Crystal record: Sr4NiS6 (R-3c)

This crystal was modelled from Ca4NiO6 (R-3c; itself a constructed crystal) by replacing O by S, then replacing Ca by Sr.

Method
Structure relaxed by HSE06 in the program VASP. Also run on that structure: rSCAN (Quantum ESPRESSO). Relaxed separately: r2SCAN (VASP) and the machine-learned potential PET-OMat-S.

Computing times, on virtual CPUs of a shared Intel Xeon server
Method | k-points | One run
HSE06 (VASP) | 2×2×2 | not given
r2SCAN (VASP) | 3×3×3 | not given
rSCAN (Quantum ESPRESSO) | 3×3×3 | 7.5 min on 12 CPUs
B1WC (VASP) | 2×2×2 | not given
PET-OMat-S | n/a | under 1 s on 1 CPU
One run is the wall time to compute the 22-atom cell from scratch, at fixed geometry with those k-points, plus any analysis of its bands, orbitals and charges, which differs between methods. Semilocal runs correct the energies, forces and stresses of HSE06 (VASP) for a coarse k-mesh, and a single run's time leaves them out.

The properties listed below are for a state with no moment on Ni. The formation energy's elemental references include the S8 molecule. The HSE06 k-mesh is coarse, which can put its gap about 0.05 eV off.

Structure
The crystal is trigonal, R-3c (No. 167, hexagonal axes), with a = 11.334 Å, c = 14.090 Å. Its sites are S 36f (0.1852, 0.0354, 0.0962); Sr 6a (0, 0, 1/4), 18e (0, 0.3875, 1/4); Ni 6b (0, 0, 0). Ni has 6 S at 2.36 Å.

Stability
At 0 K, PET-OMat-S finds no imaginary vibration at the zone centre.

Properties
Band gap (eV): HSE06 gives 1.11, r2SCAN gives 0.51, rSCAN gives 0.51
Formation energy (eV/atom): HSE06 gives −1.611, r2SCAN gives −1.749, PET-OMat-S gives −1.501
Volume per atom (Å³): HSE06 gives 23.75, r2SCAN gives 23.78, PET-OMat-S gives 23.94
Bulk modulus (GPa): PET-OMat-S gives 44
Harmonic-mean electron mass (m_e): HSE06 gives 0.609, r2SCAN gives 0.663
Harmonic-mean hole mass (m_e): HSE06 gives 0.66, r2SCAN gives 0.76

In HSE06 the gap is direct; the valence edge is mainly S p; the conduction edge is mainly Ni d and S p.